Relaxed structures: GeI2 on PtO2

In the stack, the two sheets are strained by up to about 3% to share a cell.

The stack (Ge4I8O14Pt7), relaxed in r2SCAN+rVV10:
33
Lattice="8.3513 0 0 -4.1757 7.2325 0 0 0 22.5109" pbc="T T F"
O 3.579 0.687 7.026
O 0.601 1.726 7.019
O 5.965 2.759 7.025
O 2.981 3.787 7.026
O -0.001 4.823 7.026
O -2.979 5.849 7.021
O 2.38 6.887 7.018
Pt 5.368 1.034 7.948
Pt -0.595 3.101 7.949
Pt 1.788 5.167 7.95
Pt -4.175 7.231 7.936
Pt 2.386 2.066 7.953
Pt 4.772 4.132 7.953
Pt -1.194 6.198 7.952
O 1.783 0.34 8.871
O 7.164 1.375 8.861
O 4.177 2.411 8.882
O 1.195 3.443 8.878
O -1.79 4.475 8.88
O 3.575 5.516 8.868
O 0.597 6.549 8.877
I 2.402 1.385 11.99
I 6.56 1.374 12.006
I 0.308 4.989 11.981
I 4.498 4.986 11.993
Ge 0.311 0.17 13.765
Ge 4.489 0.173 13.76
Ge -1.781 3.789 13.759
Ge 2.397 3.782 13.758
I 0.314 2.579 15.533
I 4.485 2.581 15.533
I -1.781 6.196 15.533
I 2.398 6.199 15.533
